Relaxed point defects in ZnSnN2 (Pna21)

Each is one defect in a periodic cell, named by the atoms that it adds and removes. Nearby atoms may have rearranged, and its site needn't be the most stable one. Unless it was free, the lattice is the bulk crystal's, which may come from another functional.

Si in place of one Sn atom (N80SiSn39Zn40), relaxed in r2SCAN:
160
Lattice="0 13.4662 0 5.8461 6.7331 -10.9472 -11.6923 6.7331 -5.4736" pbc="T T T"
N -5.371 17.674 -14.628
N -5.38 14.301 -14.376
N -2.467 15.996 -14.374
N -5.379 21.036 -14.377
N -2.454 22.733 -14.374
N -2.44 12.619 -14.348
N -2.45 19.355 -14.349
N -5.366 24.412 -14.345
Sn -6.331 16.035 -13.766
Zn -3.453 17.681 -13.753
Zn -3.409 10.944 -13.682
Zn -6.332 12.627 -13.681
Zn -0.484 12.62 -13.687
Sn -3.44 14.304 -13.685
Sn -0.524 15.99 -13.689
Zn -6.302 19.327 -13.748
Zn -0.491 19.358 -13.695
Sn -3.438 21.046 -13.688
Sn -6.363 22.722 -13.683
Sn -0.513 22.725 -13.683
N -6.314 16.006 -11.676
N -3.397 17.667 -11.681
N -6.301 19.348 -11.679
N -0.476 9.255 -11.608
N -3.388 10.933 -11.63
N 2.468 10.925 -11.636
N -6.323 12.626 -11.627
N -0.46 12.624 -11.635
N -3.405 14.305 -11.61
N 2.495 14.266 -11.6
N -0.47 15.975 -11.611
N 2.465 17.665 -11.633
N -0.458 19.367 -11.639
N -3.406 21.047 -11.612
N 2.478 21.067 -11.602
N -6.336 22.72 -11.604
Zn -5.37 14.316 -10.972
Zn 0.513 14.293 -10.954
Zn -8.271 15.989 -10.977
Zn -2.44 15.99 -10.964
Sn -5.324 17.67 -10.954
Sn 0.519 17.673 -10.952
Sn -8.243 19.355 -10.97
Sn -2.408 19.353 -10.969
Zn -5.367 21.035 -10.961
Zn -2.432 9.253 -10.944
Zn 3.463 9.282 -10.94
Sn -5.331 10.94 -10.943
Sn 0.529 10.94 -10.944
Sn -8.264 12.612 -10.931
Sn -2.401 12.622 -10.944
Sn 3.511 12.569 -10.944
Zn 3.412 15.977 -10.946
Sn 3.446 19.358 -10.944
Zn 0.502 21.049 -10.949
Zn -8.296 22.729 -10.939
N 3.407 5.884 -8.87
N 0.476 7.571 -8.897
N -8.324 9.286 -8.877
N -2.457 9.259 -8.892
N 3.396 9.261 -8.899
N -5.371 10.947 -8.866
N 0.483 10.945 -8.868
N -2.445 12.619 -8.867
N 3.416 12.611 -8.871
N -5.389 14.302 -8.909
N 0.472 14.295 -8.903
N -8.299 15.997 -8.919
N -2.461 15.993 -8.908
N 3.389 15.991 -8.897
N -5.362 17.678 -8.878
N 0.48 17.676 -8.877
N -2.447 19.349 -8.889
N -8.284 19.357 -8.891
N -5.389 21.041 -8.902
N -8.307 12.604 -8.848
Sn -3.444 7.569 -8.213
Sn 2.418 7.574 -8.204
Sn -6.377 9.263 -8.205
Sn -0.513 9.255 -8.207
Zn -9.314 10.946 -8.152
Zn -3.414 10.938 -8.208
Zn 2.441 10.937 -8.213
Zn -6.346 12.625 -8.205
Zn -0.487 12.624 -8.207
Sn -9.285 14.315 -8.215
Sn -3.447 14.308 -8.211
Sn 2.413 14.298 -8.214
Sn -6.364 15.992 -8.212
Sn -0.516 15.985 -8.222
Zn -9.251 17.677 -8.223
Zn -3.404 17.673 -8.209
Zn 2.438 17.672 -8.215
Zn -6.332 19.359 -8.217
Zn -0.489 19.359 -8.224
Sn -9.287 21.04 -8.218
N 2.449 4.2 -6.167
N -0.476 5.898 -6.173
N -3.416 10.939 -6.156
N 2.452 10.935 -6.164
N -6.393 12.608 -6.152
N -0.474 12.633 -6.152
N -9.238 17.668 -6.169
N -3.386 17.669 -6.153
N -6.317 19.36 -6.166
N -9.257 7.575 -6.144
N -3.421 7.58 -6.134
N 2.439 7.573 -6.126
N -6.394 9.267 -6.126
N -0.487 9.253 -6.128
N -9.524 10.948 -6.068
N -9.264 14.314 -6.143
N -3.43 14.313 -6.129
N 2.435 14.31 -6.132
N -6.335 15.987 -6.139
N -0.49 15.98 -6.148
Sn 0.504 4.204 -5.49
Sn -2.408 5.898 -5.461
Zn -11.198 7.637 -5.474
Zn -5.387 7.586 -5.478
Zn 0.478 7.566 -5.468
Zn -8.383 9.29 -5.477
Zn -2.448 9.262 -5.475
Si -11.203 10.943 -5.472
Sn -5.364 10.942 -5.473
Sn 0.512 10.943 -5.471
Sn -8.355 12.584 -5.475
Sn -2.42 12.625 -5.472
Zn -11.209 14.248 -5.482
Zn -5.4 14.29 -5.477
Zn 0.475 14.315 -5.457
Zn -8.293 15.984 -5.48
Zn -2.433 15.988 -5.457
Sn -11.179 17.672 -5.476
Sn -5.332 17.673 -5.476
Sn -8.258 19.359 -5.477
N -5.358 4.211 -3.401
N 0.478 4.223 -3.429
N -2.416 5.886 -3.38
N -5.376 7.569 -3.421
N 0.456 7.56 -3.406
N -2.461 9.262 -3.421
N -5.37 10.944 -3.398
N 0.479 10.951 -3.393
N -2.442 12.621 -3.397
N -5.371 14.304 -3.422
N 0.451 14.334 -3.391
N -2.425 16.002 -3.394
Sn -0.489 2.578 -2.666
Zn -3.404 4.21 -2.737
Zn -0.451 5.864 -2.686
Sn -3.431 7.566 -2.729
Sn -0.519 9.259 -2.733
Zn -3.413 10.943 -2.74
Zn -0.487 12.636 -2.73
Sn -3.426 14.315 -2.733
N -0.475 9.228 -0.655
N -0.455 12.656 -0.676
N -0.351 2.741 -0.577
N -0.347 5.675 -0.597
